Relaxed structures from a DFT study of a 4-layer stack of WSe2 in AbA BcB CbC BaB stacking; sites lettered from the bottom, anions in capitals

They can include metastable forms, forms that only their symmetry keeps from distorting, and reference structures, such as a clean host or a free molecule. Many lattices were held, and may come from another functional.

A free-standing sheet (8 Se and 4 W atoms), relaxed in r2SCAN+rVV10:
12
Lattice="2.8606 -1.6516 0 2.8606 1.6516 0 0 0 37" pbc="T T F"
Se 0 0 6.921
W 1.907 0 8.587
Se 0 0 10.256
Se 1.907 0 13.534
W 3.814 0 15.201
Se 1.907 0 16.87
Se 3.814 0 20.13
W 1.907 0 21.798
Se 3.814 0 23.466
Se 1.907 0 26.745
W 0 0 28.412
Se 1.907 0 30.079

A free-standing sheet (8 Se and 4 W atoms), relaxed in rev-vdW-DF2:
12
Lattice="2.857 -1.6495 0 2.857 1.6495 0 0 0 38" pbc="T T F"
Se 0 0 7.476
W 1.905 0 9.162
Se 0 0 10.851
Se 1.905 0 14.035
W 3.809 0 15.722
Se 1.905 0 17.412
Se 3.809 0 20.588
W 1.905 0 22.277
Se 3.809 0 23.965
Se 1.905 0 27.15
W 0 0 28.838
Se 1.905 0 30.524

A free-standing sheet (8 Se and 4 W atoms), relaxed in optB86b-vdW:
12
Lattice="2.855 -1.6483 0 2.855 1.6483 0 0 0 38" pbc="T T F"
Se 0 0 7.452
W 1.903 0 9.139
Se 0 0 10.828
Se 1.903 0 14.027
W 3.807 0 15.715
Se 1.903 0 17.405
Se 3.807 0 20.595
W 1.903 0 22.284
Se 3.807 0 23.973
Se 1.903 0 27.173
W 0 0 28.861
Se 1.903 0 30.548

A free-standing sheet (8 Se and 4 W atoms), relaxed in LDA:
12
Lattice="2.8167 -1.6262 0 2.8167 1.6262 0 0 0 37" pbc="T T F"
Se 0 0 7.193
W 1.878 0 8.863
Se 0 0 10.537
Se 1.878 0 13.618
W 3.756 0 15.29
Se 1.878 0 16.964
Se 3.756 0 20.035
W 1.878 0 21.708
Se 3.756 0 23.382
Se 1.878 0 26.465
W 0 0 28.137
Se 1.878 0 29.808
